Relaxed structures from a DFT study of an adlayer of cod on Rh(211)

They can include metastable forms and reference structures, such as a clean host or a free molecule. Learned potentials proposed many of the starting structures, and made any amorphous part.

A slab (C48H72Rh120), relaxed in rev-vdW-DF2 with the first 60 atoms held:
240
Lattice="13.4753 0 0 -2.6951 13.2031 0 0 0 27.5" pbc="T T F"
Rh 6.738 0 6
Rh -0.27 1.32 6
Rh 6.199 2.641 6
Rh -0.808 3.961 6
Rh 5.66 5.281 6
Rh -1.347 6.601 6
Rh 5.121 7.922 6
Rh -1.887 9.242 6
Rh 4.582 10.562 6
Rh -2.426 11.883 6
Rh 2.156 0.44 6.778
Rh 8.624 1.76 6.778
Rh 1.617 3.081 6.778
Rh 8.085 4.401 6.778
Rh 1.078 5.721 6.778
Rh 7.546 7.042 6.778
Rh 0.539 8.362 6.778
Rh 7.007 9.682 6.778
Rh 0 11.002 6.778
Rh 6.468 12.323 6.778
Rh 11.05 0.88 7.556
Rh 4.043 2.2 7.556
Rh 10.511 3.521 7.556
Rh 3.504 4.841 7.556
Rh 9.972 6.161 7.556
Rh 2.965 7.482 7.556
Rh 9.433 8.802 7.556
Rh 2.426 10.122 7.556
Rh 8.894 11.443 7.556
Rh 1.887 12.763 7.556
Rh 0 0 8.334
Rh 6.468 1.32 8.334
Rh -0.539 2.641 8.334
Rh 5.929 3.961 8.334
Rh -1.078 5.281 8.334
Rh 5.39 6.601 8.334
Rh -1.617 7.922 8.334
Rh 4.851 9.242 8.334
Rh -2.156 10.562 8.334
Rh 4.312 11.883 8.334
Rh 8.894 0.44 9.112
Rh 1.887 1.76 9.112
Rh 8.355 3.081 9.112
Rh 1.347 4.401 9.112
Rh 7.816 5.721 9.112
Rh 0.808 7.042 9.112
Rh 7.277 8.362 9.112
Rh 0.27 9.682 9.112
Rh 6.738 11.002 9.112
Rh -0.269 12.323 9.112
Rh 4.312 0.88 9.89
Rh 10.78 2.2 9.89
Rh 3.773 3.521 9.89
Rh 10.241 4.841 9.89
Rh 3.234 6.161 9.89
Rh 9.702 7.482 9.89
Rh 2.695 8.802 9.89
Rh 9.163 10.122 9.89
Rh 2.156 11.443 9.89
Rh 8.624 12.763 9.89
Rh 6.189 2.636 10.639
Rh 12.113 6.599 10.649
Rh 11.574 9.243 10.648
Rh 4.561 10.558 10.645
Rh 11.025 11.884 10.646
Rh 4.03 13.199 10.647
Rh 13.172 1.313 10.68
Rh 12.644 3.953 10.65
Rh 5.632 5.281 10.652
Rh 5.087 7.915 10.669
Rh 2.137 0.427 11.399
Rh 8.619 1.751 11.404
Rh 1.59 3.069 11.406
Rh 8.064 4.396 11.397
Rh 1.059 5.724 11.403
Rh 7.525 7.043 11.376
Rh 0.535 8.362 11.4
Rh 6.99 9.678 11.392
Rh -0.02 11.002 11.413
Rh 6.456 12.324 11.398
Rh 4.06 2.187 12.174
Rh 10.52 3.515 12.219
Rh 3.495 4.842 12.214
Rh 9.973 6.175 12.182
Rh 9.454 8.794 12.216
Rh 2.442 10.108 12.196
Rh 8.894 11.451 12.21
Rh 1.871 12.791 12.193
Rh 11.052 0.875 12.307
Rh 2.968 7.481 12.284
Rh 6.483 1.318 13.007
Rh 12.916 2.648 13.03
Rh 5.929 3.957 12.993
Rh -1.077 5.286 13.014
Rh 5.381 6.607 13.045
Rh -1.607 7.919 12.979
Rh 4.844 9.251 13.021
Rh -2.145 10.579 12.991
Rh 4.32 11.881 12.995
Rh 10.775 13.198 13.038
Rh 7.776 5.722 13.63
Rh 8.858 0.423 13.707
Rh 1.842 1.76 13.671
Rh 8.308 3.074 13.69
Rh 1.295 4.39 13.693
Rh 0.781 7.038 13.711
Rh 7.223 8.37 13.664
Rh 0.262 9.684 13.68
Rh 6.71 10.979 13.677
Rh -0.322 12.365 13.8
Rh 3.718 3.503 14.356
Rh 10.169 4.829 14.393
Rh 9.105 10.123 14.418
Rh 2.151 11.426 14.371
Rh 4.441 0.837 14.59
Rh 10.664 2.231 14.574
Rh 3.147 6.095 14.573
Rh 9.674 7.45 14.64
Rh 2.654 8.827 14.569
Rh 8.554 12.689 14.602
H -1.363 8.576 15.365
H 1.38 1.362 15.668
H 7.42 6.326 15.808
H 10.407 10.037 15.837
C 11.284 8.13 15.942
H 1.336 11.342 15.926
C -0.183 12.732 15.923
H 6.261 2.282 15.99
H 9.234 4.929 16.028
H 4.237 3.305 16.133
H -0.832 11.854 16.124
C 1.262 12.498 16.094
C 8.324 6.818 16.205
C 10.152 8.971 16.155
C 5.443 1.624 16.314
C 4.129 2.184 16.251
H 11.384 4.168 16.339
C 9.495 6.009 16.278
H -1.071 6.382 16.324
H 12.942 1.571 16.449
C 11.401 3.073 16.386
H 2.668 4.197 16.42
H 3.31 10.714 16.436
H 7.771 10.747 16.408
C 7.721 11.846 16.403
H 8.846 0.148 16.484
C 1.952 0.818 16.474
H 5.504 4.538 16.533
C 2.61 5.278 16.527
C 3.368 9.62 16.458
H 5.573 11.697 16.525
H 0.06 3.22 16.559
C 3.84 5.987 16.592
H 5.066 8.249 16.639
C 10.192 2.401 16.718
C 2.158 8.898 16.662
H 7.223 8.532 16.784
C 8.912 12.54 16.762
H 6.718 0.034 16.866
C 12.724 2.551 16.888
H 5.936 6.2 16.879
C 11.699 7.028 16.877
C 6.379 12.351 16.891
H 10.334 1.366 17.016
H 3.726 6.989 16.996
H 2.318 7.862 16.951
H 5.426 9.919 17.012
H 11.437 0.367 17.06
C 2.924 1.815 17.095
C 5.165 5.44 17.062
H 0.062 8.802 17.138
C 4.651 9.148 17.115
H 1.175 0.609 17.223
C 8.058 7.933 17.178
H 0.675 10.44 17.215
C 5.826 0.536 17.267
H 2.342 2.727 17.286
H 0.642 4.907 17.325
H 1.024 6.616 17.272
H 8.759 3.962 17.384
C 10.52 6.193 17.367
C 9.267 8.853 17.383
C 0.945 9.396 17.409
H 10.397 11.026 17.402
C 2.007 12.723 17.42
H 8.19 2.301 17.519
C 1.463 5.628 17.456
C 9.087 2.938 17.602
H 8.874 9.834 17.646
H 10.889 5.219 17.698
H -1.222 7.439 17.744
C 9.992 12.003 17.675
H 10.848 12.687 17.678
H 2.435 11.77 17.756
H 3.24 1.483 18.095
H 6.115 0.966 18.249
H 7.716 7.517 18.15
H 1.295 13.004 18.209
H 10.048 6.633 18.258
H 9.876 8.548 18.25
C 12.671 2.407 18.438
C 6.409 12.427 18.444
C 5.117 5.198 18.601
C 4.367 8.869 18.619
H 9.704 0.107 18.707
H 12.074 1.51 18.656
H 3.759 7.956 18.682
H 0.213 2.212 18.821
H 5.388 12.611 18.82
H 6.129 4.896 18.926
C 1.999 5.57 18.92
C 1.211 9.222 18.936
C 9.587 2.868 19.086
C 4.12 4.17 19.073
H 4.912 6.166 19.088
H 2.637 6.452 19.083
H 1.443 8.162 19.125
H 5.319 8.644 19.131
C 7.008 11.236 19.139
C 9.456 11.975 19.146
C 12.059 3.564 19.179
C 2.796 4.332 19.23
H 9.847 1.82 19.305
H 4.534 3.181 19.299
C 3.635 9.967 19.346
C 10.755 3.751 19.45
H 6.32 10.439 19.43
C 8.303 11.049 19.44
H 9.165 13.004 19.416
H -0.725 4.348 19.511
H 0.273 9.436 19.476
C 2.306 10.102 19.487
H 2.22 3.466 19.577
H 1.151 5.661 19.622
H 8.735 3.114 19.741
H 4.255 10.748 19.799
H 10.303 11.717 19.803
H 10.494 4.669 19.988
H 8.56 10.119 19.958
H 1.961 10.981 20.044

A slab (C48H72Rh120), relaxed in rev-vdW-DF2 with the first 60 atoms held:
240
Lattice="13.4753 0 0 -2.6951 13.2031 0 0 0 27.5" pbc="T T F"
Rh 6.738 0 6
Rh -0.27 1.32 6
Rh 6.199 2.641 6
Rh -0.808 3.961 6
Rh 5.66 5.281 6
Rh -1.347 6.601 6
Rh 5.121 7.922 6
Rh -1.887 9.242 6
Rh 4.582 10.562 6
Rh -2.426 11.883 6
Rh 2.156 0.44 6.778
Rh 8.624 1.76 6.778
Rh 1.617 3.081 6.778
Rh 8.085 4.401 6.778
Rh 1.078 5.721 6.778
Rh 7.546 7.042 6.778
Rh 0.539 8.362 6.778
Rh 7.007 9.682 6.778
Rh 0 11.002 6.778
Rh 6.468 12.323 6.778
Rh 11.05 0.88 7.556
Rh 4.043 2.2 7.556
Rh 10.511 3.521 7.556
Rh 3.504 4.841 7.556
Rh 9.972 6.161 7.556
Rh 2.965 7.482 7.556
Rh 9.433 8.802 7.556
Rh 2.426 10.122 7.556
Rh 8.894 11.443 7.556
Rh 1.887 12.763 7.556
Rh 0 0 8.334
Rh 6.468 1.32 8.334
Rh -0.539 2.641 8.334
Rh 5.929 3.961 8.334
Rh -1.078 5.281 8.334
Rh 5.39 6.601 8.334
Rh -1.617 7.922 8.334
Rh 4.851 9.242 8.334
Rh -2.156 10.562 8.334
Rh 4.312 11.883 8.334
Rh 8.894 0.44 9.112
Rh 1.887 1.76 9.112
Rh 8.355 3.081 9.112
Rh 1.347 4.401 9.112
Rh 7.816 5.721 9.112
Rh 0.808 7.042 9.112
Rh 7.277 8.362 9.112
Rh 0.27 9.682 9.112
Rh 6.738 11.002 9.112
Rh -0.269 12.323 9.112
Rh 4.312 0.88 9.89
Rh 10.78 2.2 9.89
Rh 3.773 3.521 9.89
Rh 10.241 4.841 9.89
Rh 3.234 6.161 9.89
Rh 9.702 7.482 9.89
Rh 2.695 8.802 9.89
Rh 9.163 10.122 9.89
Rh 2.156 11.443 9.89
Rh 8.624 12.763 9.89
Rh 6.177 2.631 10.649
Rh 12.644 3.956 10.645
Rh 5.632 5.281 10.642
Rh 11.568 9.233 10.646
Rh 4.557 10.552 10.643
Rh 11.031 11.879 10.644
Rh 4.022 13.196 10.646
Rh 13.181 1.316 10.658
Rh 12.11 6.597 10.652
Rh 5.091 7.913 10.668
Rh 2.139 0.439 11.383
Rh 8.621 1.749 11.399
Rh 1.6 3.076 11.399
Rh 8.058 4.386 11.398
Rh 1.058 5.72 11.404
Rh 7.523 7.03 11.392
Rh 0.523 8.351 11.405
Rh 6.979 9.672 11.396
Rh -0.02 10.993 11.396
Rh 6.442 12.317 11.403
Rh 4.057 2.191 12.241
Rh 10.522 3.526 12.218
Rh 3.507 4.85 12.202
Rh 9.971 6.159 12.184
Rh 9.432 8.794 12.215
Rh 2.428 10.124 12.213
Rh 8.898 11.439 12.184
Rh 1.89 12.774 12.196
Rh 11.06 0.871 12.253
Rh 2.957 7.486 12.27
Rh 0.019 0.005 13.014
Rh 6.479 1.314 12.967
Rh 12.932 2.649 13.008
Rh 5.94 3.968 12.988
Rh -1.069 5.278 13.018
Rh 5.394 6.599 13.035
Rh 11.855 7.928 13.022
Rh 4.838 9.24 13.016
Rh -2.152 10.556 12.993
Rh 4.319 11.879 13.007
Rh -0.274 12.344 13.649
Rh 8.904 0.415 13.704
Rh 1.852 1.76 13.673
Rh 8.354 3.075 13.692
Rh 1.326 4.389 13.692
Rh 7.788 5.704 13.693
Rh 0.769 7.026 13.71
Rh 7.236 8.335 13.684
Rh 0.237 9.68 13.695
Rh 6.694 10.988 13.691
Rh 3.69 3.518 14.426
Rh 10.19 4.83 14.416
Rh 9.063 10.049 14.409
Rh 2.087 11.44 14.407
Rh 10.769 2.215 14.526
Rh 3.22 6.144 14.522
Rh 9.666 7.491 14.489
Rh 8.659 12.677 14.494
Rh 2.601 8.822 14.556
Rh 4.304 0.887 14.74
H 7.076 1.336 15.16
H 5.706 3.209 15.545
C 6.201 1.171 15.824
H -1.504 12.299 15.865
H -0.949 7.087 15.959
H 11.221 10.711 15.975
H -0.002 1.617 16.131
C 5.373 2.29 16.071
H 5.283 8.556 16.1
H 2.025 0.663 16.237
C 3.454 9.757 16.247
H 5.524 10.289 16.238
H 3.268 10.844 16.222
H 0.744 11.908 16.22
C 9.83 12.339 16.237
C 11.693 2.861 16.335
H 10.449 5.547 16.33
H 8.965 10.389 16.291
C 8.679 11.495 16.31
H 0.312 3.318 16.4
C 9.768 6.442 16.351
C 10.489 7.672 16.426
C -2.282 11.73 16.405
H 4.287 12.481 16.366
C 3.072 0.794 16.519
H 11.501 3.93 16.49
H 3.219 4.186 16.458
C 2.963 5.263 16.46
C 4.077 6.145 16.477
C 1.238 12.864 16.484
H 5.792 4.805 16.552
H 6.164 6.517 16.613
C 4.895 9.458 16.602
C 10.609 1.999 16.656
C -0.362 2.496 16.69
C -1.516 7.633 16.738
C 2.366 8.986 16.744
C 6.416 0.094 16.849
H 12.448 0.09 16.762
H 3.862 7.147 16.836
H -1.109 8.655 16.761
H 10.868 0.962 16.874
H 1.186 6.422 16.919
H 9.956 8.479 16.945
H 7.985 5.394 16.975
C 5.44 5.764 16.954
H 2.599 7.971 17.051
H 9.206 3.501 17.317
H 1.06 4.719 17.341
C 1.755 5.57 17.322
C 8.632 6.219 17.309
H 7.006 12.555 17.256
H 8.599 1.846 17.448
C 4.73 2.472 17.424
H 2.57 2.684 17.361
H 8.014 7.13 17.38
H 0.973 10.528 17.426
H 6.985 10.801 17.429
C 7.648 11.673 17.413
C 2.405 12.775 17.439
C 3.315 1.89 17.52
C 9.502 2.469 17.555
H 4.671 3.536 17.641
H 7.071 0.476 17.659
C 1.355 9.542 17.713
H 2.554 11.736 17.729
H 0.483 8.88 17.787
H 12 5.812 17.905
C -1.989 11.684 17.931
C -1.323 6.888 18.097
C 4.999 9.276 18.14
H -0.92 11.465 18.088
H 5.391 2.053 18.201
C -0.319 2.208 18.218
H 4.853 0.096 18.376
H 12.677 1.23 18.38
H -0.279 6.999 18.422
H 4.442 8.362 18.39
H 6.053 9.09 18.417
H -2.168 12.686 18.357
H 3.12 1.5 18.54
H 0.727 2.104 18.549
H 9.937 5.022 18.501
C 5.448 5.757 18.526
C 10.661 10.63 18.62
C 9.24 5.851 18.686
H 2.76 6.865 18.723
H 6.47 5.508 18.845
C 2.235 5.899 18.762
H 11.184 9.687 18.785
C 8.389 11.784 18.774
H 8.92 12.748 18.81
H 5.278 6.791 18.861
C 10.014 2.348 19.028
C 4.436 10.395 18.966
C 9.366 10.658 18.975
C 12.456 3.22 19.087
H 10.304 1.294 19.185
C 11.243 7.334 19.211
C 1.988 9.595 19.15
H 5.13 11.199 19.235
C 4.497 4.842 19.276
H 8.448 5.448 19.339
C 11.156 3.261 19.431
C 3.158 4.891 19.383
H 1.357 6.041 19.416
C 9.982 6.927 19.433
H 2.271 8.567 19.422
H 8.952 9.735 19.401
C 3.166 10.517 19.39
H -0.383 4.012 19.501
H 7.648 11.797 19.591
H 9.164 2.535 19.707
H 4.989 4.031 19.824
H 1.181 9.877 19.848
H 11.654 8.081 19.899
H 2.681 4.111 19.987
H 2.938 11.406 19.987
H 10.877 4.072 20.111
H 9.448 7.384 20.274
